Relaxed surfaces of VFO2 (Cc)

Miller indices refer to the conventional cell with roughly a = 9.2 Å, b = 5.2 Å, c = 5.3 Å, beta = 127.2°. A slab's termination, or an adsorbate's site, needn't be the most stable one. Unless it was free, the lattice is the bulk crystal's, which may come from another functional.

A (11-2) slab (10 F, 20 O and 10 V atoms), relaxed in r2SCAN with the first 13 atoms held:
40
Lattice="5.2456 0 0 2.3339 8.3681 0 0 0 24.574" pbc="T T F"
V 4.726 2.143 10.658
F 3.34 2.934 11.741
O 4.705 7.866 11.704
V 2.034 4.348 11.816
O 5.972 3.379 11.881
O 3.776 5.543 12.263
F 6.404 5.955 12.42
O 5.01 1.004 12.47
V 4.698 6.729 12.87
O 2.344 4.084 13.916
V 4.919 0.566 14.028
F 3.313 7.52 13.952
O 5.945 7.965 14.093
O 4.69 3.138 6.581
O 7.216 7.57 7.307
O 6.045 5.25 7.534
F 1.783 2.708 7.8
V 5.569 3.621 7.779
F 3.406 5.407 7.774
O 2.199 0.137 8.06
V 2.035 6.364 8.283
O 4.785 3.301 9.435
F 5.772 6.801 9.535
V 4.44 8.128 9.572
O 3.052 7.169 9.679
O 3.773 1.007 10.043
F 1.14 1.376 10.198
O 2.118 4.724 10.256
O 1.398 1.732 14.623
F 4.01 2.066 14.708
O 4.993 5.548 14.691
V 2.245 3.034 15.143
O 5.245 0.026 16.144
O 6.223 3.781 16.218
V 5.051 5.097 16.222
F 3.627 3.754 16.403
O 3.649 6.147 17.003
O 6.15 6.246 17.05
V 2.349 7.198 17.246
F 2.409 7.875 18.837

A (010) slab (10 F, 20 O and 10 V atoms), relaxed in r2SCAN:
40
Lattice="5.327 0 0 -0.2988 7.3239 0 0 0 27.4019" pbc="T T F"
O 2.126 0.413 7.378
O 1.293 3.27 7.801
F 2.495 5.485 8.463
V 2.012 7.32 8.884
V 2.187 3.682 9.028
F 2.634 1.836 9.473
O 0.551 7.076 9.591
O 4.07 3.897 9.683
O 3.42 7.046 10.246
O 1.252 4.011 10.34
F 5.237 1.831 10.799
V 4.789 3.648 11.141
V 4.669 7.315 11.275
F 5.011 5.483 11.696
O 1.538 0.268 12.193
O 3.575 3.368 12.195
O 4.205 0.311 12.676
O 0.902 3.345 12.774
F 2.416 5.467 13.25
V 1.981 7.296 13.624
V 2.13 3.634 13.778
F 2.565 1.805 14.152
O 0.752 7.007 14.628
O 4.055 3.973 14.726
O 1.388 3.93 15.209
O 3.426 7.03 15.207
F 5.161 1.821 15.706
V 4.818 3.653 16.127
V 4.639 7.31 16.261
F 5.087 5.493 16.603
O 1.402 0.349 17.062
O 3.569 3.384 17.156
O 4.22 0.235 17.719
O 0.7 3.414 17.811
F 2.485 5.498 17.929
V 2.337 0.02 18.374
V 2.161 3.658 18.518
F 2.644 1.823 18.939
O 1.144 6.932 19.601
O 1.976 4.075 20.024

A (100) slab (12 F, 24 O and 12 V atoms), relaxed in r2SCAN with the first 20 atoms held:
48
Lattice="5.327 0 0 0 9.9547 0 0 0 25.5459" pbc="T T F"
F 2.456 1.724 10.942
F 5.119 3.254 10.942
F 2.456 6.701 10.942
F 5.119 8.231 10.942
O 0.853 0.233 12.463
O 3.516 4.744 12.463
O 0.853 5.211 12.463
O 3.516 9.721 12.463
V 2.031 1.302 12.773
V 4.694 3.675 12.773
V 2.031 6.28 12.773
V 4.694 8.652 12.773
O 3.901 2.289 13.096
O 1.238 2.688 13.096
O 3.901 7.267 13.096
O 1.238 7.665 13.096
F 2.306 0.765 14.604
F 4.97 4.213 14.604
F 2.306 5.742 14.604
F 4.97 9.19 14.604
F 2.823 5.936 7.266
F 0.157 9.001 7.253
O 2.205 1.718 8.139
O 4.864 3.264 8.146
O 1.142 7.196 8.797
O 3.808 7.744 8.793
V 2.45 6.221 8.921
V 5.117 8.715 8.908
O 4.342 0.287 9.254
V 2.62 0.801 9.342
V 5.28 4.182 9.349
O 1.675 4.695 9.257
O 4.191 5.416 9.521
O 1.529 9.524 9.517
O 1.372 2.898 16.063
O 4.033 7.048 16.059
V 2.469 1.669 16.218
V 5.127 8.279 16.211
O 4.184 2.202 16.306
O 1.516 7.747 16.303
V 4.961 3.73 16.646
V 2.293 6.221 16.631
O 3.654 4.705 16.748
O 0.987 5.24 16.743
O 2.065 0.737 17.414
O 4.723 9.213 17.406
F 5.315 3.457 18.307
F 2.652 6.49 18.292

A (111) slab (20 F, 40 O and 20 V atoms), relaxed in r2SCAN with the first 26 atoms held:
80
Lattice="5.2456 0 0 0.9904 14.5473 0 0 0 27.3335" pbc="T T F"
O 0.916 4.719 11.765
O 1.411 11.992 11.765
O 2.348 2.613 12.419
F 4.769 6.912 12.37
O 2.843 9.887 12.419
F 5.264 14.185 12.37
O 2.155 6.858 12.833
O 2.65 14.131 12.833
F 4.976 2.588 12.86
F 5.471 9.861 12.86
O 3.554 4.801 13.453
O 4.05 12.075 13.453
V 3.27 2.681 13.75
V 3.463 6.401 13.69
V 3.765 9.955 13.75
V 3.958 13.675 13.69
O 3.277 1.152 14.31
O 3.772 8.425 14.31
F 1.885 3.345 14.914
F 2.38 10.619 14.914
O 5.204 6.32 14.964
O 5.699 13.593 14.964
O 4.516 3.291 15.378
F 2.587 6.295 15.405
O 5.011 10.564 15.378
F 3.082 13.568 15.405
O 2.847 9.902 6.948
F 5.898 13.215 6.973
O 4.183 2.814 7.364
F 5.368 10.025 7.498
F 1.098 4.257 7.744
O 3.753 5.403 7.76
O 1.724 7.16 7.853
O 2.903 0.067 8.073
V 4.711 3.998 8.229
V 3.776 10.114 8.174
O 3.771 11.945 8.313
V 4.779 13.337 8.275
V 3.064 6.828 8.587
O 3.864 8.317 8.796
F 2.369 10.32 9.732
O 5.775 13.484 9.815
O 5.171 6.075 9.866
F 2.103 3.056 9.959
O 4.804 3.351 9.953
F 2.538 6.16 10.251
O 5.042 10.379 10.261
F 3.071 13.502 10.461
O 0.611 1.152 10.93
O 1.144 8.284 10.909
V 0.768 2.75 11.025
V 1.114 9.923 11.035
V 0.829 6.251 11.166
V 1.496 13.507 11.21
O 0.7 1.273 16.041
O 1.188 8.527 16.083
V 0.6 2.873 16.196
V 1.112 10.169 16.167
V 0.906 6.408 16.274
V 1.323 13.624 16.324
O 1.323 12.042 16.841
O 0.919 4.864 16.856
O 2.973 10.217 17.423
F 5.346 14.293 17.445
F 4.678 7.076 17.471
O 2.271 2.551 17.811
O 2.645 14.023 17.875
F 4.956 2.698 18.052
O 1.982 7.041 18.065
F 5.608 10.028 18.054
V 3.936 10.366 18.688
V 3.42 7.287 18.814
V 3.4 2.314 18.909
V 3.296 13.733 19.332
O 3.858 11.919 19.4
O 3.279 0.797 19.623
O 3.615 8.961 19.635
O 3.622 6.188 19.92
F 3.185 3.456 20.163
O 2.117 13.797 20.385
